Relaxed structures: R-3m LaCuO2(11-20) on P21/c ZrO2(110)

2 cells of LaCuO2(11-20) on 2 of ZrO2(110), with [2-201] along [1-10]; the film is strained by +2.6% and +0.9% in the plane and −1.5% along its normal. The learned potential PET-MAD placed the film on the substrate, for up to three pairs of terminations. DFT then relaxed up to 6 Å on each side of the interface, with the rest of the substrate held and the rest of the film rigid, and the same atoms of each slab alone.

The interface (20 Cu, 20 La, 120 O and 40 Zr atoms), relaxed in r2SCAN+rVV10:
200
Lattice="-0.8306 7.2795 0 -10.6364 0 0 0 0 50.4" pbc="T T F"
O -7.856 4.173 7.564
O -2.538 4.173 7.564
O -10.375 4.269 7.619
O -5.057 4.269 7.619
O -7.554 7.166 7.695
O -2.236 7.166 7.695
O -9.332 0.494 7.901
O -4.014 0.494 7.901
Zr -9.202 2.585 7.938
Zr -3.884 2.585 7.938
Zr -9.099 5.926 8.065
Zr -3.781 5.926 8.065
O -10.879 2.266 9.059
O -5.561 2.266 9.059
Zr -6.532 4.085 9.192
Zr -1.214 4.085 9.192
Zr -5.697 0.221 9.346
Zr -0.379 0.221 9.346
O -8.201 2.708 9.589
O -2.883 2.708 9.589
O -10.58 5.817 9.655
O -5.261 5.817 9.655
O -7.942 5.721 9.771
O -2.624 5.721 9.771
O -6.898 0.65 11.119
O -1.58 0.65 11.119
O -9.55 0.74 11.2
O -4.232 0.74 11.2
O -6.539 3.644 11.289
O -1.221 3.644 11.289
Zr -9.193 6.253 11.43
Zr -3.875 6.253 11.43
Zr -8.265 2.401 11.634
Zr -2.947 2.401 11.634
O -9.199 4.216 11.873
O -3.881 4.216 11.873
O -10.942 5.966 12.602
O -5.623 5.966 12.602
Zr -5.677 0.512 12.911
Zr -0.359 0.512 12.911
Zr -10.941 3.964 13.104
Zr -5.623 3.964 13.104
O -8.283 6.591 13.21
O -2.964 6.591 13.21
O -9.709 2.185 13.319
O -4.391 2.185 13.319
O -7.05 2.24 13.372
O -1.732 2.24 13.372
O -6.909 4.419 14.765
O -1.591 4.419 14.765
O -9.568 4.474 14.818
O -4.25 4.474 14.818
O -5.676 0.068 14.926
O -0.358 0.068 14.926
Zr -8.336 2.695 15.033
Zr -3.018 2.695 15.033
Zr -8.282 6.147 15.226
Zr -2.963 6.147 15.226
O -8.335 0.693 15.534
O -3.017 0.693 15.534
O -10.111 2.43 16.241
O -4.793 2.43 16.241
Zr -10.995 4.255 16.549
Zr -5.677 4.255 16.549
Zr -10.11 0.428 16.742
Zr -4.792 0.428 16.742
O -7.452 3.055 16.848
O -2.134 3.055 16.848
O -9.709 5.928 16.957
O -4.391 5.928 16.957
O -7.05 5.983 17.01
O -1.732 5.983 17.01
O -6.079 0.883 18.403
O -0.76 0.883 18.403
O -8.738 0.938 18.456
O -3.419 0.938 18.456
O -10.995 3.811 18.565
O -5.676 3.811 18.565
Zr -8.336 6.438 18.671
Zr -3.018 6.438 18.671
Zr -7.451 2.611 18.864
Zr -2.133 2.611 18.864
O -8.335 4.436 19.172
O -3.017 4.436 19.172
O -10.092 6.164 19.907
O -4.761 6.19 19.937
Zr -10.164 0.734 20.106
Zr -4.87 0.689 20.275
Zr -4.758 4.144 20.319
Zr -10.096 4.17 20.415
O -2.09 6.739 20.446
O -7.46 6.779 20.523
O -8.885 2.396 20.592
O -3.55 2.368 20.615
O -6.22 2.454 20.627
O -0.887 2.475 20.625
O -6.062 4.666 21.915
O -3.371 4.616 22.026
O -10.253 0.316 22.08
O -8.708 4.534 22.175
Zr -7.395 2.927 22.316
O -0.739 4.614 22.275
O -5.042 0.505 22.351
Zr -2.099 2.76 22.384
Zr -2.157 6.35 22.492
Zr -7.527 6.409 22.619
O -2.417 0.758 22.67
O -7.719 0.949 22.711
O -0.507 2.409 23.634
Zr -4.808 4.493 23.552
Zr -9.482 0.785 23.788
O -3.554 2.784 23.91
O -6.166 3.051 23.931
Zr -10.129 4.366 23.978
O -6.163 6.016 24.147
O -9.121 6.232 24.084
Zr -3.968 0.601 24.206
O -8.759 2.787 24.245
O -3.612 6.029 24.236
O -1.015 6.56 24.272
O -5.333 0.831 25.819
Cu -1.46 2.515 25.789
O -0.492 4.175 25.803
O -2.522 0.966 25.852
La -7.023 2.738 26.094
La -2.195 6.057 26.178
Cu -7.036 6.461 26.161
O -7.84 4.854 26.514
Cu -9.491 0.913 27.842
O -11.226 6.636 27.823
La -3.981 1.062 27.855
O -8.556 2.439 27.943
O -5.449 3.03 27.912
La -9.672 4.659 27.863
Cu -4.611 4.617 27.999
O -3.681 6.155 28.061
O -5.536 0.686 29.748
O -2.493 1.258 29.803
La -6.95 2.728 29.806
Cu -1.572 2.809 29.79
O -0.657 4.363 29.769
O -8.229 4.852 29.826
Cu -7.281 6.4 29.767
La -2.023 6.428 29.831
Cu -9.381 0.947 31.682
La -4.062 0.947 31.682
O -8.458 2.506 31.682
O -5.398 3.023 31.68
La -9.796 4.586 31.682
Cu -4.478 4.586 31.682
O -3.555 6.146 31.682
O -11.131 6.663 31.68
O -5.591 0.686 33.57
O -2.531 1.204 33.569
La -6.929 2.767 33.57
Cu -1.611 2.766 33.571
O -0.689 4.326 33.57
O -8.264 4.843 33.569
Cu -7.344 6.406 33.571
La -2.026 6.406 33.57
Cu -9.381 0.947 35.459
La -4.062 0.947 35.458
O -8.458 2.506 35.458
O -5.398 3.023 35.457
La -9.796 4.586 35.458
Cu -4.478 4.586 35.459
O -3.555 6.146 35.458
O -11.131 6.663 35.457
O -5.591 0.686 37.346
O -2.531 1.204 37.345
La -6.929 2.767 37.346
Cu -1.611 2.766 37.347
O -0.689 4.326 37.346
O -8.264 4.843 37.345
Cu -7.344 6.406 37.347
La -2.026 6.406 37.346
Cu -9.378 0.944 39.243
La -4.062 0.946 39.185
O -8.443 2.507 39.227
O -5.41 3.019 39.227
La -9.796 4.586 39.185
Cu -4.475 4.583 39.243
O -3.54 6.147 39.227
O -11.143 6.659 39.227
O -5.538 0.635 41.12
O -2.585 1.242 41.123
Cu -1.612 2.761 41.084
O -0.635 4.275 41.12
O -8.319 4.882 41.123
Cu -7.346 6.401 41.084
La -6.929 2.764 41.193
La -2.026 6.404 41.193
Cu -9.376 0.936 42.716
Cu -4.473 4.576 42.716
O -8.689 2.596 42.777
O -5.162 2.914 42.778
O -3.786 6.236 42.777
O -10.895 6.554 42.778
La -4.064 0.937 42.877
La -9.798 4.577 42.877

The strained slab of R-3m LaCuO2(11-20) alone (20 Cu, 20 La and 40 O atoms), relaxed in r2SCAN+rVV10:
80
Lattice="-0.8306 7.2795 0 -10.6364 0 0 0 0 30.24" pbc="T T F"
O -5.818 0.751 6.846
O -2.301 1.099 6.844
La -6.935 2.74 6.779
O -0.915 4.391 6.846
O -8.034 4.739 6.843
La -2.033 6.38 6.779
Cu -1.607 2.745 6.89
Cu -7.34 6.384 6.889
La -4.061 0.933 8.432
La -9.794 4.573 8.431
Cu -9.385 0.931 8.531
O -8.428 2.449 8.505
O -5.435 3.051 8.496
Cu -4.482 4.571 8.53
O -3.525 6.088 8.505
O -11.168 6.691 8.497
O -5.59 0.674 10.402
O -2.532 1.193 10.402
La -6.929 2.753 10.442
Cu -1.609 2.753 10.383
O -0.687 4.313 10.402
O -8.266 4.833 10.402
Cu -7.343 6.393 10.383
La -2.026 6.392 10.442
Cu -9.381 0.936 12.289
La -4.063 0.936 12.289
O -8.459 2.495 12.289
O -5.398 3.013 12.287
La -9.796 4.576 12.289
Cu -4.478 4.576 12.289
O -3.556 6.135 12.289
O -11.132 6.652 12.287
O -5.592 0.675 14.177
O -2.531 1.193 14.175
La -6.929 2.756 14.177
Cu -1.611 2.756 14.177
O -0.689 4.315 14.177
O -8.265 4.833 14.175
Cu -7.345 6.396 14.177
La -2.027 6.396 14.177
Cu -9.381 0.936 16.065
La -4.063 0.936 16.065
O -8.459 2.495 16.065
O -5.398 3.013 16.063
La -9.796 4.576 16.065
Cu -4.478 4.576 16.065
O -3.556 6.135 16.065
O -11.132 6.652 16.063
O -5.592 0.675 17.953
O -2.531 1.193 17.951
La -6.929 2.756 17.953
Cu -1.611 2.756 17.953
O -0.689 4.315 17.953
O -8.265 4.833 17.951
Cu -7.345 6.396 17.953
La -2.027 6.396 17.953
La -4.062 0.936 19.792
O -8.444 2.497 19.834
O -5.41 3.008 19.834
La -9.796 4.575 19.792
O -3.541 6.136 19.834
O -11.144 6.648 19.834
Cu -9.378 0.933 19.85
Cu -4.475 4.573 19.85
O -5.539 0.624 21.727
O -2.586 1.231 21.73
Cu -1.613 2.75 21.691
O -0.636 4.264 21.727
O -8.319 4.871 21.73
Cu -7.346 6.39 21.691
La -6.929 2.753 21.8
La -2.026 6.393 21.8
Cu -9.377 0.926 23.323
Cu -4.474 4.566 23.323
O -8.689 2.585 23.383
O -5.162 2.903 23.385
O -3.786 6.225 23.383
O -10.895 6.543 23.385
La -4.065 0.926 23.483
La -9.798 4.566 23.483
